Relaxed structures from a DFT study of Ag on Al's site at the 1/2⟨110⟩ 60° dislocation in Al (Fm-3m)

They can include metastable forms and reference structures, such as a clean host or a free molecule. Learned potentials proposed many of the starting structures, and made any amorphous part.

The defect in the dipole's cell (AgAl629), relaxed in PBEsol with the first 423 atoms held:
630
Lattice="43.3893 0 -0.7098 1.2841 27.7781 0.7352 0 0 8.5178" pbc="T T T"
Al 25.912 0.876 -0.267
Al 20.826 1.059 -0.305
Al 42.283 10.453 -0.291
Al 39.009 12.646 -0.262
Al 30.989 0.85 -0.162
Al 27.617 3.15 -0.191
Al 22.583 3.271 -0.233
Al 24.313 5.518 -0.17
Al 40.767 8.048 -0.192
Al 37.442 10.248 -0.186
Al 36.067 0.99 -0.058
Al 32.639 3.179 -0.118
Al 37.671 3.33 -0.068
Al 29.294 5.449 -0.14
Al 34.268 5.519 -0.109
Al 39.254 5.678 -0.104
Al 35.867 7.873 -0.133
Al 41.154 1.187 -0.003
Al 42.734 3.523 -0.03
Al 2.209 8.272 0.344
Al 3.698 10.674 0.251
Al 0.896 5.864 0.652
Al 35.736 26.431 0.666
Al 2.873 1.386 0.794
Al 4.491 3.717 0.83
Al 39.265 24.295 0.781
Al 44.328 24.488 0.819
Al 40.845 26.63 0.753
Al 41.233 19.77 0.943
Al 42.745 22.14 0.854
Al 8.019 1.49 0.991
Al 42.991 15.171 1.014
Al 39.718 17.365 1.043
Al 23.372 0.953 1.127
Al 18.273 1.177 1.109
Al 13.153 1.408 1.09
Al 9.747 3.768 1.118
Al 6.125 5.994 1.135
Al 41.42 12.756 1.096
Al 28.449 0.841 1.194
Al 25.104 3.194 1.203
Al 20.053 3.373 1.179
Al 14.944 3.61 1.175
Al 21.814 5.596 1.242
Al 43.195 8.152 1.166
Al 39.868 10.345 1.187
Al 33.527 0.907 1.316
Al 30.129 3.143 1.265
Al 35.153 3.246 1.332
Al 26.805 5.466 1.262
Al 31.78 5.468 1.298
Al 36.758 5.592 1.316
Al 16.768 5.804 1.251
Al 41.759 5.77 1.322
Al 11.492 6.012 1.274
Al 18.676 8.045 1.302
Al 38.322 7.954 1.264
Al 13.914 8.303 1.338
Al 38.609 1.086 1.392
Al 40.196 3.424 1.367
Al 9.278 8.399 1.398
Al 15.6 10.571 1.396
Al 10.841 10.766 1.463
Al 12.485 13.056 1.479
Al 14.131 15.335 1.505
Al 9.285 15.421 1.545
Al 15.8 17.611 1.541
Al 2.543 26.828 1.519
Al 4.59 8.361 1.597
Al 6.091 10.733 1.584
Al 7.673 13.087 1.55
Al 4.438 15.35 1.617
Al 1.169 17.57 1.647
Al 6.042 17.709 1.586
Al 10.927 17.733 1.557
Al 2.744 19.945 1.594
Al 12.593 20.028 1.586
Al 7.667 20.05 1.58
Al 4.342 22.299 1.57
Al 14.298 22.302 1.631
Al 9.317 22.37 1.6
Al 5.97 24.639 1.578
Al 7.621 26.969 1.622
Al 2.851 12.971 1.67
Al 16.026 24.549 1.694
Al 10.992 24.67 1.651
Al 12.698 26.944 1.728
Al 1.298 10.569 1.763
Al 17.784 26.762 1.766
Al 1.9 3.621 2.147
Al 38.295 26.529 2.14
Al 0.314 1.288 2.159
Al 3.465 5.945 2.217
Al 36.709 24.197 2.152
Al 41.802 24.394 2.223
Al 43.389 26.731 2.198
Al 5.437 1.463 2.298
Al 43.678 19.864 2.326
Al 40.24 22.048 2.268
Al 7.12 3.751 2.441
Al 43.83 12.869 2.449
Al 42.132 17.473 2.403
Al 20.826 1.059 2.534
Al 15.714 1.298 2.523
Al 10.59 1.477 2.476
Al 42.283 10.453 2.548
Al 40.58 15.061 2.495
Al 25.912 0.876 2.572
Al 27.617 3.15 2.649
Al 22.583 3.271 2.606
Al 17.508 3.488 2.596
Al 12.357 3.721 2.583
Al 40.767 8.048 2.648
Al 39.009 12.646 2.577
Al 30.989 0.85 2.677
Al 32.639 3.179 2.722
Al 29.294 5.449 2.7
Al 24.312 5.518 2.669
Al 34.268 5.519 2.73
Al 19.304 5.694 2.663
Al 39.254 5.678 2.736
Al 14.176 5.92 2.684
Al 8.78 6.023 2.666
Al 35.867 7.873 2.706
Al 16.274 8.166 2.736
Al 37.442 10.248 2.653
Al 36.067 0.99 2.781
Al 41.154 1.187 2.837
Al 37.671 3.33 2.771
Al 42.734 3.523 2.809
Al 11.592 8.408 2.785
Al 17.988 10.436 2.791
Al 13.221 10.698 2.846
Al 6.946 8.365 2.88
Al 8.466 10.761 2.934
Al 14.886 12.964 2.875
Al 10.078 13.096 2.929
Al 16.541 15.235 2.907
Al 11.711 15.399 2.942
Al 5.264 13.044 3.023
Al 6.861 15.402 2.995
Al 3.602 17.651 3.031
Al 8.484 17.739 2.988
Al 13.367 17.689 2.969
Al 5.204 20.01 3.003
Al 15.051 19.967 3.008
Al 10.131 20.057 3.002
Al 1.852 22.226 2.984
Al 6.83 22.35 3.002
Al 11.806 22.353 3.037
Al 3.457 24.572 2.968
Al 8.481 24.676 3.034
Al 5.082 26.911 2.983
Al 3.698 10.674 3.091
Al 2.017 15.271 3.087
Al 16.796 22.224 3.058
Al 18.557 24.448 3.121
Al 13.506 24.626 3.097
Al 10.161 26.978 3.105
Al 2.209 8.272 3.184
Al 20.337 26.644 3.191
Al 15.237 26.868 3.173
Al 0.896 5.864 3.491
Al 35.736 26.431 3.505
Al 2.873 1.386 3.633
Al 39.265 24.295 3.62
Al 40.845 26.63 3.592
Al 4.491 3.717 3.669
Al 42.745 22.14 3.694
Al 44.328 24.488 3.658
Al 8.019 1.49 3.83
Al 41.233 19.77 3.782
Al 18.273 1.177 3.948
Al 13.153 1.408 3.929
Al 41.42 12.756 3.935
Al 42.991 15.171 3.853
Al 39.718 17.365 3.882
Al 28.449 0.841 4.033
Al 23.372 0.953 3.966
Al 25.104 3.194 4.042
Al 20.053 3.373 4.018
Al 14.944 3.61 4.014
Al 9.747 3.768 3.958
Al 6.125 5.994 3.974
Al 43.195 8.152 4.005
Al 39.868 10.345 4.027
Al 30.129 3.143 4.105
Al 26.805 5.466 4.102
Al 31.78 5.468 4.137
Al 21.814 5.596 4.082
Al 16.768 5.804 4.09
Al 11.492 6.012 4.114
Al 18.676 8.045 4.142
Al 38.322 7.954 4.104
Al 33.527 0.907 4.155
Al 38.609 1.086 4.231
Al 35.153 3.246 4.171
Al 40.196 3.424 4.206
Al 36.758 5.592 4.155
Al 41.759 5.77 4.161
Al 13.914 8.303 4.177
Al 9.278 8.399 4.238
Al 15.6 10.571 4.235
Al 10.841 10.766 4.302
Al 12.485 13.056 4.318
Al 14.131 15.335 4.344
Al 4.59 8.361 4.436
Al 6.091 10.733 4.423
Al 7.673 13.087 4.389
Al 9.285 15.421 4.384
Al 15.8 17.611 4.38
Al 6.042 17.709 4.425
Al 10.927 17.733 4.397
Al 2.744 19.945 4.433
Al 12.593 20.028 4.425
Al 7.667 20.05 4.419
Al 4.342 22.299 4.409
Al 9.317 22.37 4.44
Al 5.97 24.639 4.417
Al 2.543 26.828 4.358
Al 2.851 12.971 4.509
Al 4.438 15.35 4.456
Al 1.169 17.57 4.487
Al 14.298 22.302 4.47
Al 16.026 24.549 4.533
Al 10.992 24.67 4.49
Al 7.621 26.969 4.461
Al 1.298 10.569 4.602
Al 17.784 26.762 4.605
Al 12.698 26.944 4.567
Al 0.314 1.288 4.998
Al 1.9 3.621 4.986
Al 36.709 24.197 4.991
Al 38.295 26.529 4.98
Al 43.389 26.731 5.037
Al 5.437 1.463 5.137
Al 3.465 5.945 5.056
Al 40.24 22.048 5.107
Al 41.802 24.394 5.062
Al 42.132 17.473 5.243
Al 43.678 19.864 5.165
Al 10.59 1.477 5.316
Al 7.12 3.751 5.281
Al 43.83 12.869 5.289
Al 40.58 15.061 5.334
Al 25.912 0.876 5.411
Al 20.826 1.059 5.374
Al 15.714 1.298 5.362
Al 22.583 3.271 5.445
Al 17.508 3.488 5.436
Al 12.357 3.721 5.422
Al 42.283 10.453 5.387
Al 39.009 12.646 5.417
Al 30.989 0.85 5.516
Al 27.617 3.15 5.488
Al 29.294 5.449 5.539
Al 24.312 5.518 5.508
Al 19.304 5.694 5.502
Al 14.176 5.92 5.523
Al 8.78 6.023 5.506
Al 35.867 7.873 5.545
Al 40.767 8.048 5.487
Al 37.442 10.248 5.493
Al 36.067 0.99 5.62
Al 32.639 3.179 5.561
Al 37.671 3.33 5.61
Al 42.734 3.523 5.648
Al 34.268 5.519 5.57
Al 39.254 5.678 5.575
Al 16.274 8.166 5.576
Al 11.592 8.408 5.624
Al 17.988 10.436 5.63
Al 41.154 1.187 5.676
Al 6.946 8.365 5.72
Al 13.221 10.698 5.685
Al 14.886 12.964 5.714
Al 16.541 15.235 5.746
Al 8.466 10.761 5.773
Al 10.078 13.096 5.768
Al 6.861 15.402 5.835
Al 11.711 15.399 5.781
Al 8.484 17.739 5.827
Al 13.367 17.689 5.809
Al 5.204 20.01 5.842
Al 15.051 19.967 5.847
Al 10.131 20.057 5.841
Al 1.852 22.226 5.823
Al 6.83 22.35 5.841
Al 3.457 24.572 5.807
Al 5.082 26.911 5.823
Al 3.698 10.674 5.93
Al 5.264 13.044 5.863
Al 2.017 15.271 5.926
Al 3.602 17.651 5.871
Al 16.796 22.224 5.897
Al 11.806 22.353 5.877
Al 13.506 24.626 5.936
Al 8.481 24.676 5.873
Al 10.161 26.978 5.945
Al 2.209 8.272 6.023
Al 18.557 24.448 5.96
Al 20.337 26.644 6.031
Al 15.237 26.868 6.012
Al 0.896 5.864 6.33
Al 35.736 26.431 6.344
Al 40.845 26.63 6.432
Al 2.873 1.386 6.472
Al 4.491 3.717 6.508
Al 42.745 22.14 6.533
Al 39.265 24.295 6.459
Al 44.328 24.488 6.497
Al 41.233 19.77 6.622
Al 8.019 1.49 6.669
Al 42.991 15.171 6.692
Al 39.718 17.365 6.722
Al 23.372 0.953 6.806
Al 18.273 1.177 6.787
Al 13.153 1.408 6.769
Al 9.747 3.768 6.797
Al 6.125 5.994 6.814
Al 43.195 8.152 6.845
Al 41.42 12.756 6.775
Al 28.449 0.841 6.873
Al 30.129 3.143 6.944
Al 25.104 3.194 6.882
Al 20.053 3.373 6.858
Al 14.944 3.61 6.853
Al 26.805 5.466 6.941
Al 21.814 5.596 6.921
Al 16.768 5.804 6.929
Al 38.322 7.954 6.943
Al 39.868 10.345 6.866
Al 33.527 0.907 6.995
Al 35.153 3.246 7.01
Al 40.196 3.424 7.046
Al 31.78 5.468 6.976
Al 36.758 5.592 6.995
Al 41.759 5.77 7
Al 11.493 6.012 6.953
Al 18.676 8.045 6.981
Al 13.914 8.303 7.016
Al 38.609 1.086 7.071
Al 9.278 8.399 7.077
Al 15.6 10.571 7.074
Al 10.841 10.766 7.142
Al 7.673 13.087 7.228
Al 12.485 13.056 7.157
Al 14.131 15.335 7.183
Al 9.285 15.421 7.223
Al 15.8 17.611 7.219
Al 10.927 17.733 7.236
Al 4.342 22.299 7.248
Al 2.543 26.828 7.197
Al 4.59 8.361 7.275
Al 6.091 10.733 7.262
Al 2.851 12.971 7.348
Al 4.438 15.35 7.295
Al 1.169 17.57 7.326
Al 6.042 17.709 7.265
Al 2.744 19.945 7.273
Al 12.593 20.028 7.264
Al 7.667 20.05 7.258
Al 14.298 22.302 7.31
Al 9.317 22.37 7.279
Al 5.97 24.639 7.256
Al 10.992 24.67 7.33
Al 7.621 26.969 7.301
Al 1.298 10.569 7.442
Al 16.026 24.549 7.372
Al 17.784 26.762 7.445
Al 12.698 26.944 7.406
Al 0.314 1.288 7.838
Al 1.9 3.621 7.826
Al 36.709 24.197 7.831
Al 38.295 26.529 7.819
Al 3.465 5.945 7.895
Al 40.24 22.048 7.947
Al 41.802 24.394 7.901
Al 43.389 26.731 7.876
Al 5.437 1.463 7.977
Al 43.678 19.864 8.005
Al 7.12 3.751 8.12
Al 43.83 12.869 8.128
Al 42.132 17.473 8.082
Al 15.714 1.298 8.202
Al 10.59 1.477 8.155
Al 40.58 15.061 8.174
Al 17.508 3.488 8.275
Al 12.357 3.721 8.262
Al 19.304 5.694 8.341
Al 8.78 6.023 8.345
Al 14.176 5.92 8.362
Al 16.274 8.166 8.415
Al 11.592 8.408 8.464
Al 17.988 10.436 8.47
Al 13.221 10.698 8.524
Al 6.946 8.365 8.559
Al 8.466 10.761 8.613
Al 14.886 12.964 8.553
Al 10.078 13.096 8.607
Al 16.541 15.235 8.586
Al 11.711 15.399 8.621
Al 13.367 17.689 8.648
Al 3.457 24.572 8.647
Al 5.264 13.044 8.702
Al 6.861 15.402 8.674
Al 3.602 17.651 8.71
Al 8.484 17.739 8.667
Al 5.204 20.01 8.681
Al 15.051 19.967 8.687
Al 10.131 20.057 8.68
Al 1.852 22.226 8.663
Al 16.796 22.224 8.737
Al 6.83 22.35 8.681
Al 11.806 22.353 8.716
Al 8.481 24.676 8.713
Al 5.082 26.911 8.662
Al 2.017 15.271 8.766
Al 18.557 24.448 8.8
Al 13.506 24.626 8.776
Al 10.161 26.978 8.784
Al 20.337 26.644 8.87
Al 15.237 26.868 8.852
Al 34.177 12.466 -0.157
Al 26.018 7.789 -0.127
Al 30.945 7.766 -0.12
Al 21.109 7.94 -0.125
Al 27.685 10.081 -0.099
Al 32.57 10.108 -0.127
Al 22.811 10.209 -0.08
Al 29.328 12.391 -0.087
Al 30.953 14.718 -0.094
Al 24.478 12.477 -0.045
Al 26.124 14.746 -0.022
Al 29.327 19.436 0.07
Al 24.69 19.532 0.129
Al 27.128 21.813 0.191
Al 32.484 21.82 0.34
Al 28.865 24.06 0.349
Al 23.665 24.213 0.289
Al 25.457 26.416 0.374
Al 30.593 26.33 0.475
Al 34.119 24.1 0.633
Al 37.715 21.954 0.809
Al 38.172 14.949 1.141
Al 36.402 19.548 1.116
Al 36.596 12.547 1.212
Al 34.916 17.145 1.208
Al 28.48 7.759 1.297
Al 33.408 7.807 1.297
Al 23.559 7.853 1.292
Al 25.245 10.127 1.331
Al 30.129 10.074 1.309
Al 35.01 10.166 1.268
Al 31.756 12.412 1.302
Al 33.355 14.77 1.274
Al 20.392 10.315 1.353
Al 26.903 12.415 1.356
Al 22.069 12.587 1.393
Al 17.279 12.838 1.433
Al 28.54 14.706 1.368
Al 23.731 14.86 1.424
Al 30.148 17.053 1.36
Al 31.657 19.444 1.423
Al 18.938 15.112 1.468
Al 25.39 17.131 1.455
Al 20.622 17.385 1.509
Al 27.013 19.431 1.526
Al 22.334 19.658 1.566
Al 17.501 19.881 1.587
Al 29.831 21.805 1.644
Al 24.431 21.906 1.62
Al 19.305 22.127 1.639
Al 26.254 24.106 1.72
Al 21.101 24.334 1.705
Al 28.021 26.347 1.827
Al 22.894 26.524 1.778
Al 31.493 24.068 1.869
Al 33.174 26.357 2.003
Al 35.146 21.873 2.083
Al 38.806 19.665 2.424
Al 37.314 17.249 2.537
Al 35.763 14.848 2.63
Al 26.017 7.79 2.715
Al 30.945 7.767 2.72
Al 21.109 7.939 2.714
Al 27.685 10.08 2.74
Al 32.571 10.106 2.713
Al 34.176 12.466 2.68
Al 30.942 14.729 2.741
Al 32.527 17.081 2.714
Al 34.02 19.457 2.703
Al 22.812 10.209 2.759
Al 29.331 12.386 2.753
Al 24.481 12.484 2.794
Al 19.671 12.707 2.832
Al 26.127 14.761 2.822
Al 27.77 17.058 2.835
Al 21.33 14.981 2.866
Al 23.006 17.253 2.907
Al 18.22 17.507 2.947
Al 29.327 19.425 2.907
Al 24.693 19.52 2.971
Al 19.933 19.776 3
Al 27.109 21.819 3.036
Al 21.841 22.019 3.051
Al 23.666 24.213 3.128
Al 32.49 21.824 3.18
Al 28.862 24.057 3.188
Al 25.457 26.415 3.212
Al 30.593 26.329 3.313
Al 34.12 24.102 3.471
Al 37.713 21.953 3.648
Al 38.171 14.949 3.981
Al 34.917 17.144 4.048
Al 36.402 19.546 3.956
Al 28.481 7.76 4.137
Al 33.408 7.807 4.136
Al 23.559 7.853 4.131
Al 30.13 10.074 4.149
Al 35.01 10.167 4.107
Al 31.756 12.413 4.141
Al 36.595 12.546 4.051
Al 33.352 14.77 4.113
Al 25.245 10.13 4.169
Al 20.391 10.313 4.192
Al 26.903 12.417 4.195
Al 22.07 12.586 4.233
Al 28.537 14.722 4.202
Al 30.143 17.057 4.197
Al 17.279 12.84 4.272
Al 23.724 14.857 4.264
Al 18.94 15.113 4.308
Al 25.391 17.123 4.296
Al 20.621 17.385 4.349
Al 31.664 19.45 4.259
Al 27.016 19.414 4.365
Al 22.333 19.659 4.409
Al 17.501 19.881 4.426
Al 29.825 21.8 4.48
Al 24.429 21.904 4.462
Al 19.305 22.128 4.479
Al 21.101 24.334 4.545
Al 26.251 24.104 4.561
Al 22.894 26.524 4.618
Al 31.492 24.066 4.709
Al 28.019 26.344 4.665
Al 33.173 26.356 4.841
Al 35.146 21.873 4.922
Al 38.806 19.665 5.264
Al 37.314 17.249 5.377
Al 34.176 12.467 5.521
Al 35.763 14.848 5.468
Al 34.021 19.458 5.543
Al 26.017 7.789 5.553
Al 30.944 7.767 5.559
Al 21.109 7.94 5.553
Al 27.685 10.08 5.58
Al 32.571 10.107 5.551
Al 22.811 10.209 5.599
Al 29.332 12.386 5.588
Al 24.48 12.484 5.634
Al 30.942 14.729 5.585
Al 32.528 17.08 5.55
Al 19.671 12.707 5.671
Al 26.127 14.757 5.652
Al 21.33 14.981 5.708
Al 27.772 17.049 5.666
Al 23.004 17.253 5.745
Al 29.33 19.425 5.741
Al 18.219 17.507 5.788
Al 24.694 19.519 5.814
Al 19.932 19.776 5.84
Al 27.115 21.819 5.875
Al 21.84 22.019 5.892
Al 32.492 21.822 6.02
Al 28.865 24.06 6.026
Al 23.665 24.214 5.967
Al 25.456 26.414 6.051
Al 30.594 26.328 6.153
Al 34.12 24.102 6.311
Al 37.715 21.955 6.488
Al 38.172 14.95 6.82
Al 36.404 19.547 6.796
Al 35.01 10.166 6.947
Al 36.596 12.547 6.891
Al 34.917 17.145 6.888
Al 28.48 7.759 6.976
Al 33.408 7.808 6.976
Al 23.56 7.852 6.97
Al 25.246 10.127 7.008
Al 30.128 10.073 6.988
Al 20.392 10.315 7.031
Al 26.903 12.414 7.034
Al 31.755 12.412 6.981
Al 28.543 14.7 7.036
Al 33.354 14.77 6.954
Al 30.152 17.05 7.035
Al 22.07 12.586 7.071
Al 17.279 12.838 7.111
Al 23.73 14.858 7.104
Al 18.938 15.112 7.148
Al 25.387 17.123 7.132
Al 31.656 19.446 7.1
Al 20.621 17.385 7.191
Al 27.017 19.418 7.205
Al 22.333 19.658 7.247
Al 17.501 19.881 7.266
Al 29.832 21.807 7.319
Al 24.428 21.909 7.3
Al 19.304 22.127 7.318
Al 26.254 24.106 7.401
Al 21.101 24.335 7.384
Al 31.494 24.068 7.547
Al 28.021 26.347 7.506
Al 22.894 26.524 7.457
Al 33.173 26.356 7.681
Al 35.142 21.871 7.763
Al 38.807 19.665 8.104
Al 37.315 17.249 8.216
Al 35.762 14.848 8.308
Al 32.519 17.079 8.392
Al 34.015 19.454 8.381
Al 19.671 12.708 8.51
Al 21.335 14.982 8.546
Ag 27.772 17.015 8.501
Al 23.016 17.254 8.584
Al 18.218 17.507 8.627
Al 19.934 19.776 8.679
Al 21.84 22.02 8.729
